Relaxed structures: amorphous Fe48Co29Mo13Zr10

A learned potential made each cell by melting and quenching, and DFT then relaxed it at 0 K.

A cell of the glass, with its volume free (Co28Fe47Mo13Zr10), relaxed in r2SCAN:
98
Lattice="10.8987 0 0 0 10.8987 0 0 0 10.8987" pbc="T T T"
Co 3.397 0.037 0.03
Fe 8.088 2.852 0.018
Fe 1.659 6.214 0.016
Co 0.983 1.859 0.095
Co 5.727 10.255 0.058
Fe 7.948 9.137 0.3
Fe 5.784 7.86 0.371
Co 1.742 8.688 0.402
Fe 10.863 4.186 0.515
Zr 10.097 7.285 0.574
Fe 6.415 5.168 0.73
Fe 10.273 10.274 0.773
Mo 3.922 6.25 0.904
Fe 7.713 0.474 1.042
Fe 2.4 4.156 0.994
Fe 3.125 2.016 1.297
Co 3.966 9.076 1.347
Fe 9.711 1.814 1.455
Co 4.883 3.527 1.63
Mo 7.614 7.097 1.971
Co 7.151 2.582 2.11
Mo 1.948 10.635 2.064
Mo 5.091 0.818 2.191
Fe 0.862 5.612 2.317
Co 0.288 8.711 2.333
Fe 6.268 9.481 2.316
Zr 9.034 4.529 2.408
Fe 2.338 7.586 2.606
Zr 0.899 2.623 2.922
Mo 5.086 7.168 2.966
Mo 8.844 9.029 2.979
Co 6.256 4.953 3.103
Fe 10.452 0.171 3.151
Fe 7.497 0.4 3.526
Zr 3.397 4.737 3.584
Fe 10.088 6.883 3.624
Fe 3.717 9.462 3.63
Fe 3.503 2.179 3.818
Fe 9.128 2.093 3.955
Fe 5.889 2.82 4.059
Fe 7.641 6.451 4.422
Fe 2.165 0.395 4.513
Mo 5.022 0.367 4.676
Co 10.614 3.94 4.731
Fe 7.904 3.964 4.71
Fe 1.072 5.918 4.796
Zr 0.803 9 4.769
Mo 3.362 7.404 4.973
Zr 6.414 8.811 4.971
Co 9.104 10.483 5.229
Fe 5.462 5.649 5.32
Fe 10.866 1.195 5.449
Co 1.86 3.042 5.595
Co 9.153 8.045 5.604
Fe 4.608 3.272 5.955
Mo 9.426 5.636 5.974
Fe 3.643 9.636 6.143
Zr 7.154 1.232 6.308
Fe 2.94 5.351 6.255
Fe 9.478 3.009 6.655
Mo 3.595 1.213 6.84
Fe 6.962 4.036 6.791
Fe 1.536 10.841 6.811
Co 0.563 6.899 6.91
Fe 0.644 4.498 7.244
Fe 4.493 7.503 7.183
Fe 10.554 9.353 7.188
Co 5.715 9.901 7.212
Zr 7.084 6.819 7.28
Co 8.132 9.588 7.264
Co 2.086 8.52 7.352
Co 9.8 0.705 7.664
Fe 4.891 5.042 7.696
Fe 3.01 3.518 7.799
Fe 0.929 2.071 7.897
Co 8.858 4.91 8.219
Co 9.43 7.424 8.225
Co 5.408 2.484 8.344
Co 8.067 2.485 8.474
Mo 2.623 6.079 8.605
Fe 4.752 0.268 8.918
Co 6.622 8.798 9.077
Mo 7.362 0.355 9.238
Co 10.197 3.226 9.205
Co 10.829 5.69 9.24
Fe 0.733 7.957 9.213
Mo 6.704 4.405 9.297
Fe 9.395 9.492 9.363
Zr 1.187 10.629 9.439
Co 5.258 6.469 9.504
Zr 3.74 8.654 9.522
Fe 3.089 1.947 9.589
Fe 1.576 3.904 9.634
Fe 7.74 6.919 9.98
Co 9.72 1.094 10.071
Fe 4.19 4.133 10.134
Co 8.847 5.041 10.657
Fe 5.566 1.951 10.766

A cell of the glass, with its volume free (Co30Fe49Mo13Zr10), relaxed in r2SCAN:
102
Lattice="11.0265 0 0 0 11.0265 0 0 0 11.0265" pbc="T T T"
Fe 8.271 4.04 0.042
Fe 0.936 7.082 0.017
Fe 6.408 7.712 0.023
Mo 8.572 1.303 0.072
Fe 10.702 3.226 0.371
Fe 9.979 5.797 0.436
Co 8.907 8.151 0.369
Co 4.019 0.839 0.558
Fe 5.171 9.677 0.629
Fe 0.32 9.259 0.868
Fe 2.003 2.821 0.997
Fe 2.778 9.678 1.332
Fe 6.541 0.841 1.386
Co 3.851 5.042 1.438
Fe 10.857 0.901 1.467
Co 6.21 3.724 1.565
Mo 1.135 5.262 1.788
Fe 9.137 10.389 1.811
Zr 7.47 5.995 1.868
Fe 4.241 2.565 2.08
Co 1.705 7.721 2.191
Mo 8.656 2.512 2.349
Mo 7.164 9.004 2.253
Co 9.757 4.737 2.503
Mo 10.137 7.533 2.542
Fe 2.064 1.023 2.78
Fe 0.278 2.849 2.865
Zr 4.714 7.746 2.97
Zr 4.713 10.928 3.006
Co 2.565 3.722 3.223
Fe 0.407 10.029 3.187
Co 7.711 0.293 3.511
Fe 6.235 2.358 3.474
Co 2.634 9.301 3.679
Mo 5.085 4.742 3.752
Fe 2.691 6.301 3.807
Co 9.077 9.306 3.979
Co 10.198 0.905 4.096
Co 7.612 4.359 4.092
Fe 0.682 5.083 4.227
Fe 6.984 7.142 4.249
Fe 3.847 2.051 4.591
Co 9.924 3.564 4.661
Mo 9.248 6.266 4.692
Mo 0.537 7.804 4.697
Co 6.677 9.514 4.705
Fe 8.159 2.147 5.047
Co 1.254 2.632 5.007
Fe 6.185 0.783 5.238
Fe 4.457 10.133 5.4
Fe 2.967 4.28 5.485
Zr 1.796 0.003 5.557
Co 4.353 6.123 5.585
Co 3.08 8.322 5.7
Co 10.578 9.871 5.652
Mo 5.638 3.41 5.932
Fe 8.472 8.391 6.008
Fe 8.492 10.886 6.045
Fe 6.739 5.621 6.165
Fe 1.984 6.347 6.268
Fe 10.783 5.225 6.406
Fe 8.528 4.066 6.609
Zr 5.601 8.02 6.567
Co 4.643 1.02 6.947
Zr 10.431 1.95 6.893
Mo 2.686 2.325 7.118
Co 10.451 7.538 7.107
Co 1.371 8.84 7.223
Fe 6.352 10.414 7.256
Mo 7.146 1.886 7.457
Co 1.472 4.276 7.586
Co 8.443 6.346 7.563
Fe 3.602 10.096 7.685
Fe 10.414 10.114 7.912
Zr 3.964 5.078 8.153
Co 3.475 7.771 8.201
Co 1.465 0.249 8.42
Fe 5.131 2.762 8.542
Fe 6.986 4.447 8.61
Mo 1.398 6.583 8.625
Co 8.496 0.303 8.691
Zr 8.009 8.767 8.689
Fe 5.971 6.692 8.858
Zr 10.213 4.683 8.994
Co 8.671 2.752 9.097
Fe 5.365 9 9.208
Co 3.518 1.336 9.356
Fe 1.582 2.761 9.433
Fe 10.229 7.691 9.546
Fe 5.828 0.337 9.593
Fe 10.62 1.405 9.574
Fe 1.347 9.128 9.584
Fe 8.064 6.26 10.011
Co 3.435 10.027 10.004
Fe 9.936 10.196 10.344
Fe 1.816 4.846 10.447
Fe 6.31 2.563 10.52
Fe 3.962 3.387 10.632
Fe 5.749 5.172 10.742
Zr 3.622 7.269 10.823
Mo 1.556 0.497 10.919
Co 7.401 10.056 10.892

A cell of the glass, with its volume free (Co28Fe47Mo13Zr10), relaxed in r2SCAN:
98
Lattice="10.8973 0 0 0 10.8973 0 0 0 10.8973" pbc="T T T"
Co 2.697 3.34 0.191
Fe 7.771 6.99 0.211
Fe 6.833 1.728 0.309
Co 3.6 9.764 0.331
Co 7.141 9.395 0.404
Co 10.525 0.389 0.478
Co 5.577 5.994 0.754
Co 0.31 2.953 1.032
Zr 2.285 0.88 1.239
Mo 5.436 10.859 1.335
Mo 1.171 5.192 1.393
Fe 9.222 4.649 1.505
Co 10.006 7.003 1.54
Fe 4.494 2.373 1.581
Co 8.736 2.379 1.712
Mo 6.389 3.816 1.74
Zr 3.166 7.347 1.683
Co 3.849 4.71 1.786
Zr 8.458 10.787 2.084
Co 5.907 8.126 2.157
Zr 0.38 9.303 2.157
Fe 7.379 6.062 2.391
Fe 8.282 8.259 2.426
Fe 10.885 1.304 2.72
Fe 3.491 9.775 2.747
Co 6.595 1.498 3.227
Zr 2.241 3.234 3.275
Co 10.34 3.547 3.32
Fe 5.258 5.964 3.308
Fe 0.848 6.726 3.288
Co 4.12 1.032 3.467
Fe 7.902 3.728 3.588
Fe 5.801 9.97 3.719
Zr 9.363 6.027 4.004
Co 1.803 0.399 4.056
Mo 5.062 3.49 4.073
Fe 2.959 5.916 4.123
Fe 1.943 8.553 4.149
Fe 8.983 1.654 4.236
Co 4.441 8.062 4.203
Fe 9.849 8.575 4.406
Fe 7.015 7.722 4.551
Fe 10.52 10.799 4.741
Fe 0.725 4.827 4.828
Mo 7.824 10.386 5.019
Co 7.053 5.196 5.136
Fe 0.483 2.277 5.245
Fe 3.547 10.241 5.268
Fe 5.537 0.878 5.435
Fe 3.21 1.952 5.593
Fe 7.219 2.472 5.669
Mo 9.3 3.754 5.917
Mo 4.89 6.038 5.973
Fe 0.623 7.06 5.966
Co 3.003 7.655 6.036
Fe 2.823 4.322 6.094
Fe 1 9.41 6.106
Fe 5.538 9.043 6.258
Fe 5.165 3.341 6.52
Co 9.229 6.201 6.532
Fe 6.964 7.011 6.93
Zr 9.291 1.144 7.034
Mo 1.582 0.657 7.052
Co 0.675 4.786 7.097
Zr 9.354 8.841 7.188
Fe 6.893 10.753 7.342
Fe 4.297 0.719 7.452
Co 7.127 4.658 7.533
Fe 3.294 9.36 7.528
Fe 0.366 2.691 7.815
Mo 2.412 6.303 8.026
Fe 4.443 4.81 8.223
Co 4.76 7.55 8.157
Mo 3.008 2.898 8.324
Co 9.49 4.37 8.334
Co 10.785 6.619 8.422
Fe 1.034 8.739 8.41
Zr 6.412 2.216 8.565
Fe 8.478 6.464 8.795
Mo 7.107 8.597 8.927
Co 10.806 10.864 8.892
Fe 2.652 10.839 9.25
Fe 6.1 6.06 9.303
Fe 5.293 10.35 9.312
Fe 1.009 4.425 9.647
Mo 8.246 10.779 9.584
Fe 3.067 8.164 9.666
Fe 1.237 1.757 9.873
Zr 9.481 2.441 10.046
Co 4.234 1.44 10.209
Co 5.085 3.868 10.341
Mo 9.73 8.644 10.276
Fe 7.585 4.469 10.389
Fe 3.328 5.636 10.358
Co 9.949 5.574 10.431
Fe 1.018 7.026 10.482
Co 1.239 9.591 10.647
Fe 5.249 8.098 10.679

A cell of the glass, with its volume free (Co30Fe49Mo13Zr10), relaxed in r2SCAN:
102
Lattice="11.0455 0 0 0 11.0455 0 0 0 11.0455" pbc="T T T"
Mo 1.133 4.767 0.226
Co 7.813 2.002 0.304
Co 9.826 5.53 0.302
Fe 6.367 7.501 0.356
Co 8.049 10.478 0.637
Fe 10.06 1.003 0.895
Fe 7.47 5.247 0.873
Mo 8.754 7.939 0.924
Fe 0.236 7.369 0.974
Fe 5.793 0.72 1.126
Fe 2.493 6.586 1.082
Fe 1.474 0.28 1.342
Co 3.606 2.279 1.428
Co 3.726 10.721 1.521
Fe 0.991 2.682 1.615
Zr 4.808 5.273 1.66
Fe 4.202 8.265 1.715
Co 6.359 2.898 1.894
Co 1.761 8.98 1.967
Fe 6.273 9.483 1.981
Zr 9.308 3.386 2.17
Fe 10.233 10.006 2.171
Co 0.519 5.338 2.656
Mo 9.163 6.208 2.714
Fe 6.642 7.09 2.686
Mo 8.195 0.664 2.759
Co 10.927 1.123 3.084
Fe 2.648 4.18 3.088
Fe 2.451 1.516 3.364
Fe 6.966 4.769 3.422
Fe 4.867 1.017 3.45
Mo 10.698 8.009 3.506
Fe 8.269 8.91 3.575
Co 4.844 3.339 3.668
Zr 2.68 7.157 3.723
Co 3.816 9.873 3.684
Co 0.533 3.366 3.987
Co 6.511 10.558 4.034
Fe 7.202 2.523 4.054
Mo 1.311 10.035 4.053
Fe 5.467 8.334 4.372
Fe 9.78 10.664 4.645
Co 9.521 2.049 4.8
Co 9.024 4.284 4.808
Fe 10.648 5.945 5.04
Fe 0.802 1.304 5.253
Fe 1.856 5.14 5.302
Zr 7.693 6.662 5.252
Zr 4.781 5.269 5.467
Co 3.12 0.372 5.593
Mo 2.795 2.834 5.612
Co 1.159 7.839 5.589
Fe 7.629 0.867 5.654
Fe 5.326 2.131 5.74
Co 7.306 9.272 5.855
Fe 3.333 8.986 5.966
Fe 5.252 10.663 5.985
Fe 7.183 3.85 6.185
Zr 9.953 8.532 6.449
Mo 0.031 3.627 6.491
Fe 1.112 10.31 6.474
Co 5.415 7.73 6.69
Co 10.186 0.684 6.818
Co 2.904 6.673 6.794
Co 8.87 2.569 7.172
Fe 9.216 5.584 7.284
Fe 0.556 6.151 7.289
Fe 8.177 10.6 7.599
Fe 6.716 5.72 7.675
Mo 1.718 1.263 7.785
Fe 6.699 1.678 7.8
Fe 5.316 3.726 7.818
Fe 7.861 7.872 7.76
Fe 4.259 1.501 7.937
Mo 1.417 8.466 7.996
Zr 2.408 4.087 8.108
Fe 5.917 9.804 8.1
Co 3.463 10.378 8.058
Fe 4.391 5.896 8.348
Fe 3.831 8.193 8.501
Fe 10.832 2.455 8.61
Fe 10.783 10.274 8.614
Fe 10.743 4.927 9.145
Co 6.055 7.615 9.102
Zr 8.183 3.814 9.38
Mo 10.424 7.521 9.405
Mo 9.119 0.857 9.548
Fe 1.989 6.477 9.534
Fe 8.161 9.214 9.686
Fe 6.655 0.402 9.818
Co 8.14 6.499 9.764
Fe 5.904 5.371 10.075
Co 0.711 0.778 10.222
Fe 3.502 0.596 10.269
Co 2.178 2.584 10.442
Zr 5.236 2.736 10.355
Co 3.497 4.717 10.433
Co 4.167 7.109 10.593
Zr 2.144 9.197 10.56
Mo 5.171 9.613 10.578
Co 10.388 3.005 10.775
Fe 10.439 9.776 10.901
